Relaxed crystal structures

Mg2ZnO3 (C2/m), relaxed in r2SCAN+rVV10:
{"group": "C2/m", "cell": {"a": 5.168, "b": 8.946, "c": 5.159, "beta": 109.55}, "sites": [["Zn", "4g", 0, 0.1663, 0], ["Mg", "2b", 0, 0.5, 0], ["Mg", "2c", 0, 0, 0.5], ["Mg", "4h", 0, 0.668, 0.5], ["O", "4i", 0.2553, 0, 0.254], ["O", "8j", 0.2496, 0.3352, 0.2554]]}

ZnBePN3 (Cc), relaxed in r2SCAN+rVV10:
{"group": "Cc", "cell": {"a": 8.875, "b": 5.135, "c": 4.728, "beta": 90.23}, "sites": [["Be", "4a", 0.167, 0.3478, 0], ["P", "4a", 0.8288, 0.3324, -0.0182], ["Zn", "4a", 0.0035, 0.1672, 0.4898], ["N", "4a", 0.1922, 0.3445, 0.3645], ["N", "4a", 0.812, 0.3659, 0.3399], ["N", "4a", 0.9934, 0.2166, 0.912]]}

ZnBe2O3 (Cmc21), relaxed in r2SCAN+rVV10:
{"group": "Cmc2_1", "cell": {"a": 8.623, "b": 4.954, "c": 4.573}, "sites": [["Be", "8b", 0.1737, 0.3396, 0], ["Zn", "4a", 0, 0.1801, 0.4898], ["O", "8b", 0.1917, 0.3562, 0.3601], ["O", "4a", 0, 0.2149, 0.924]]}

ZnBe2O3 (Imm2), relaxed in r2SCAN+rVV10:
{"group": "Imm2", "cell": {"a": 2.803, "b": 8.551, "c": 4.087}, "sites": [["Zn", "2a", 0, 0, 0], ["Be", "4d", 0, 0.3285, 0.9949], ["O", "4d", 0, 0.1885, 0.2707], ["O", "2b", 0, 0.5, 0.1694]]}

Zn2Be3O5 (Cmc21), relaxed in r2SCAN+rVV10:
{"group": "Cmc2_1", "cell": {"a": 14.426, "b": 5.051, "c": 4.66}, "sites": [["Be", "4a", 0, 0.3483, 0], ["Be", "8b", 0.2037, 0.3373, -0.0156], ["Zn", "8b", 0.1065, 0.1758, 0.4876], ["O", "4a", 0, 0.3659, 0.3471], ["O", "8b", 0.1003, 0.2058, 0.9102], ["O", "8b", 0.2168, 0.3617, 0.3417]]}

Mg2ZnO3 (Fddd), relaxed in r2SCAN+rVV10:
{"group": "Fddd", "origin": 2, "cell": {"a": 5.958, "b": 8.435, "c": 17.889}, "sites": [["Zn", "16g", 0.125, 0.125, 0.708], ["Mg", "16g", 0.125, 0.125, 0.0408], ["Mg", "16g", 0.125, 0.125, 0.8739], ["O", "16e", 0.8797, 0.125, 0.125], ["O", "32h", 0.6225, 0.3778, 0.0426]]}

Mg2ZnO3 (C2/c), relaxed in r2SCAN+rVV10:
{"group": "C2/c", "cell": {"a": 5.166, "b": 8.936, "c": 5.17, "beta": 109.62}, "sites": [["Zn", "4e", 0, 0.0821, 0.25], ["Mg", "4e", 0, 0.4165, 0.25], ["Mg", "4e", 0, 0.7516, 0.25], ["O", "4d", 0.25, 0.25, 0.5], ["O", "8f", 0.244, 0.5853, 0.5014]]}

Mg2ZnO3 (P21/m), relaxed in r2SCAN+rVV10:
{"group": "P2_1/m", "cell": {"a": 5.158, "b": 2.984, "c": 7.302, "beta": 89.97}, "sites": [["Zn", "2e", 0.0833, 0.25, 0.1664], ["Mg", "2e", 0.7508, 0.25, 0.503], ["Mg", "2e", 0.4156, 0.25, 0.8316], ["O", "2e", 0.4206, 0.25, 0.3349], ["O", "2e", 0.0867, 0.25, 0.6626], ["O", "2e", 0.7438, 0.25, 0.0021]]}
